Relaxed point defects in Cu2HgSnTeS3 (Cm)

Each is one defect in a periodic cell, named by the atoms that it adds and removes. Nearby atoms may have rearranged, and its site needn't be the most stable one. Unless it was free, the lattice is the bulk crystal's, which may come from another functional.

One Cu vacancy (Cu11Hg6S18Sn6Te6), relaxed in r2SCAN:
47
Lattice="-3.9764 -8.1271 5.6616 3.9764 -8.1271 -5.6616 8.2226 -4.0635 5.6567" pbc="T T T"
S 4.081 -12.182 -1.419
Te 3.974 -8.111 -1.324
Cu 4.187 -13.953 0.029
Cu 4.036 -10.361 -0.039
Cu 8.039 -9.919 -0.004
Cu 4.075 -5.867 -0.024
Cu 0.029 -1.821 -0.043
S 10.198 -14.142 1.13
S 2.167 -14.018 1.106
S 10.011 -10.261 1.121
S 2.026 -10.236 1.113
S 6.027 -10.07 1.129
S 6.083 -6.18 1.123
S 2.035 -5.997 1.101
S 2.043 -2.095 1.107
S 6.174 -14.313 1.156
Hg 2.091 -16.118 2.53
Sn 10.037 -12.165 2.625
Hg 2.127 -8.125 2.625
Sn 1.95 -4.042 2.623
Sn 6.057 -16.243 2.724
Sn 2.005 -12.165 2.661
Hg 6.195 -12.18 2.665
Sn 6.016 -8.118 2.651
S 4.111 -16.246 4.241
S 8.228 -12.276 4.296
S 0.113 -12.168 4.252
S 4.163 -8.125 4.273
Te 4.085 -12.166 4.447
Te 8.13 -8.164 4.4
Te 0.011 -8.091 4.388
Te 4.063 -4.057 4.37
Te 8.108 -16.526 4.514
Cu 8.223 -14.178 5.584
Cu 0.11 -10.348 5.649
Cu 4.159 -14.459 5.67
Cu 8.215 -10.43 5.654
Cu 4.175 -9.913 5.714
Cu 4.211 -6.31 5.662
S 6.201 -14.185 6.771
S 6.207 -10.259 6.82
S 2.117 -10.037 6.808
Hg 6.288 -16.336 8.284
Hg 2.286 -12.166 8.335
Sn 6.101 -12.241 8.297
Hg 6.162 -8.072 8.377
S 4.286 -12.221 9.882
